Relaxed structures: Fm-3m K2Te(110) on Ama2 Sr2SnS4(010)

3 cells of K2Te(110) on 2 of Sr2SnS4(010), with [1-1-2] along [100]; the film is strained by +3.3% and +0.4% in the plane and −1.3% along its normal. The learned potential PET-MAD placed the film on the substrate, for up to three pairs of terminations. DFT then relaxed up to 6 Å on each side of the interface, with the rest of the substrate held and the rest of the film rigid, and the same atoms of each slab alone.

The interface (42 K, 64 S, 16 Sn, 32 Sr and 21 Te atoms), relaxed in r2SCAN+rVV10:
175
Lattice="0 9.9942 0 -14.5495 0 0 0 0 51.84" pbc="T T F"
Sr -14.341 0.11 6.534
Sr -7.066 0.11 6.534
S -13.382 7.399 6.58
S -6.107 7.399 6.58
S -8.675 2.491 6.651
S -1.4 2.491 6.651
Sr -10.853 7.238 8.061
Sr -3.578 7.238 8.061
S -12.098 0.713 8.25
S -4.823 0.713 8.25
Sn -10.448 2.502 8.227
Sn -3.173 2.502 8.227
S -11.845 4.449 8.287
S -4.57 4.449 8.287
S -8.687 9.205 8.694
S -1.412 9.205 8.694
Sn -14.442 7.332 8.753
Sn -7.167 7.332 8.753
S -8.58 5.468 8.995
S -1.305 5.468 8.995
Sr -14.196 2.994 9.172
Sr -6.921 2.994 9.172
S -9.455 2.353 10.436
S -2.18 2.353 10.436
S -12.706 7.452 10.435
S -5.431 7.452 10.435
Sr -10.973 9.965 11.095
Sr -3.698 9.965 11.095
Sr -10.769 4.912 11.179
Sr -3.494 4.912 11.179
S -12.645 2.499 11.748
S -5.37 2.499 11.748
S -9.568 7.496 11.835
S -2.293 7.496 11.835
Sr -14.265 7.496 13.08
Sr -6.99 7.496 13.08
S -8.476 0.548 13.449
S -1.201 0.548 13.449
Sn -14.353 2.499 13.419
Sn -7.079 2.499 13.419
S -8.476 4.449 13.449
S -1.201 4.449 13.449
S -12.113 5.546 13.942
S -4.838 5.546 13.942
S -12.113 9.446 13.942
S -4.838 9.446 13.942
Sn -10.716 7.496 13.973
Sn -3.441 7.496 13.973
Sr -10.628 2.499 14.312
Sr -3.353 2.499 14.312
S -13.205 2.499 15.557
S -5.931 2.499 15.557
S -9.008 7.496 15.644
S -1.733 7.496 15.644
Sr -7.279 0 16.278
Sr -0.005 0 16.278
Sr -7.279 4.997 16.278
Sr -0.005 4.997 16.278
S -9.008 2.499 16.911
S -1.733 2.499 16.911
S -13.205 7.496 16.998
S -5.931 7.496 16.998
Sr -10.628 7.496 18.243
Sr -3.353 7.496 18.243
S -12.113 0.548 18.613
S -4.838 0.548 18.613
Sn -10.716 2.499 18.583
Sn -3.441 2.499 18.583
S -12.113 4.449 18.613
S -4.838 4.449 18.613
S -8.476 5.546 19.106
S -1.201 5.546 19.106
Sn -14.353 7.496 19.136
Sn -7.079 7.496 19.136
S -8.476 9.446 19.106
S -1.201 9.446 19.106
Sr -14.265 2.499 19.476
Sr -6.99 2.499 19.476
S -9.568 2.499 20.72
S -2.293 2.499 20.72
S -12.645 7.496 20.808
S -5.37 7.496 20.808
Sr -10.815 9.969 21.411
Sr -3.594 0.019 21.466
Sr -3.67 4.957 21.471
Sr -11.071 4.842 21.622
S -12.771 2.377 21.983
S -9.536 7.303 22.105
S -2.287 7.452 22.134
S -5.452 2.523 22.233
Sr -14.253 7.865 23.311
Sr -6.95 7.871 23.333
S -8.503 0.339 23.541
Sn -14.393 2.404 23.701
S -1.392 4.264 23.715
S -1.299 0.529 23.848
Sn -7.26 2.325 23.808
S -8.977 3.978 24.111
S -11.994 9.462 24.194
S -4.824 5.666 24.326
Sn -10.603 7.496 24.261
Sn -3.29 7.544 24.322
S -12.277 5.786 24.385
S -4.681 9.483 24.415
Sr -3.484 2.389 24.874
Sr -10.482 1.573 25.431
S -13.163 2.573 25.789
S -8.791 7.474 25.815
S -1.498 7.514 25.917
S -6.248 2.327 26.049
Sr -0.073 5.004 26.135
Sr -7.123 5.13 26.079
K -14.439 0.009 26.86
K -7.354 9.689 27.692
Te -1.892 3.29 28.212
Te -10.99 0.111 28.389
K -3.119 6.728 28.456
K -10.024 6.835 28.605
K -5.208 3.254 28.841
Te -6.506 6.439 28.887
K -13 2.707 28.991
K -12.669 8.363 31.105
K -2.798 1.448 31.166
Te -11.493 4.909 31.185
Te -1.643 8.212 31.234
K -9.934 1.528 31.274
Te -6.459 1.462 31.319
K -0.545 4.969 31.281
K -5.243 8.259 31.435
K -7.883 4.735 31.455
K -12.622 3.173 34.092
K -5.305 3.192 34.091
Te -1.689 3.185 34.093
K -10.155 6.523 34.091
Te -6.539 6.516 34.093
K -2.922 6.504 34.092
Te -11.389 9.848 34.093
K -7.772 9.836 34.092
K -0.455 9.854 34.091
K -10.155 1.526 36.929
Te -6.539 1.519 36.931
K -2.922 1.507 36.93
K -7.772 4.839 36.93
Te -11.389 4.85 36.931
K -0.455 4.857 36.929
K -12.622 8.17 36.93
K -5.305 8.189 36.929
Te -1.689 8.182 36.931
K -12.622 3.173 39.768
K -5.305 3.192 39.767
Te -1.689 3.185 39.769
K -10.155 6.523 39.767
Te -6.539 6.516 39.769
K -2.922 6.504 39.768
Te -11.389 9.848 39.769
K -7.772 9.836 39.768
K -0.455 9.854 39.767
K -10.137 1.545 42.546
K -2.931 1.491 42.546
K -7.781 4.822 42.546
K -0.437 4.876 42.546
K -12.631 8.154 42.546
K -5.287 8.208 42.546
Te -6.541 1.52 42.653
Te -11.391 4.851 42.653
Te -1.691 8.183 42.653
K -0.327 0.002 45.32
K -12.741 3.028 45.32
Te -1.682 3.184 45.262
K -5.176 3.333 45.32
K -3.042 6.36 45.32
Te -6.532 6.515 45.262
K -10.026 6.665 45.32
K -7.891 9.691 45.32
Te -11.382 9.847 45.262

The strained slab of Fm-3m K2Te(110) alone (42 K and 21 Te atoms), relaxed in r2SCAN+rVV10:
63
Lattice="0 9.9942 0 -14.5495 0 0 0 0 30.24" pbc="T T F"
K -12.774 3.069 6.73
K -5.202 3.337 6.731
K -3.039 6.392 6.734
K -10.064 6.683 6.734
K -7.935 9.765 6.724
K -0.393 9.986 6.714
Te -1.718 3.191 6.8
Te -6.564 6.554 6.77
Te -11.427 9.867 6.791
Te -6.566 1.542 9.428
Te -11.417 4.871 9.421
Te -1.707 8.198 9.429
K -2.959 1.517 9.524
K -10.178 1.558 9.524
K -7.818 4.848 9.513
K -0.467 4.879 9.514
K -12.658 8.183 9.521
K -5.306 8.226 9.518
K -12.618 3.171 12.312
K -5.302 3.19 12.311
Te -1.686 3.183 12.313
K -10.152 6.521 12.311
Te -6.536 6.514 12.313
K -2.919 6.502 12.312
Te -11.386 9.845 12.313
K -7.769 9.834 12.312
K -0.452 9.852 12.311
K -10.152 1.524 15.149
K -2.919 1.505 15.15
K -7.769 4.837 15.15
K -0.452 4.855 15.149
K -12.618 8.168 15.15
K -5.302 8.187 15.149
Te -6.536 1.517 15.15
Te -11.386 4.848 15.15
Te -1.686 8.18 15.15
K -12.618 3.171 17.988
K -5.302 3.19 17.987
Te -1.686 3.183 17.988
K -10.152 6.521 17.987
Te -6.536 6.514 17.988
K -2.919 6.502 17.988
Te -11.386 9.845 17.988
K -7.769 9.834 17.988
K -0.452 9.852 17.987
K -10.133 1.543 20.766
K -2.928 1.489 20.766
K -7.778 4.821 20.766
K -0.434 4.874 20.766
K -12.628 8.152 20.766
K -5.284 8.206 20.766
Te -6.537 1.518 20.873
Te -11.387 4.849 20.873
Te -1.688 8.181 20.873
K -0.323 0 23.54
K -12.738 3.026 23.54
Te -1.679 3.182 23.482
K -5.173 3.331 23.54
K -3.038 6.358 23.54
Te -6.529 6.513 23.482
K -10.023 6.662 23.54
K -7.888 9.689 23.54
Te -11.378 9.845 23.482
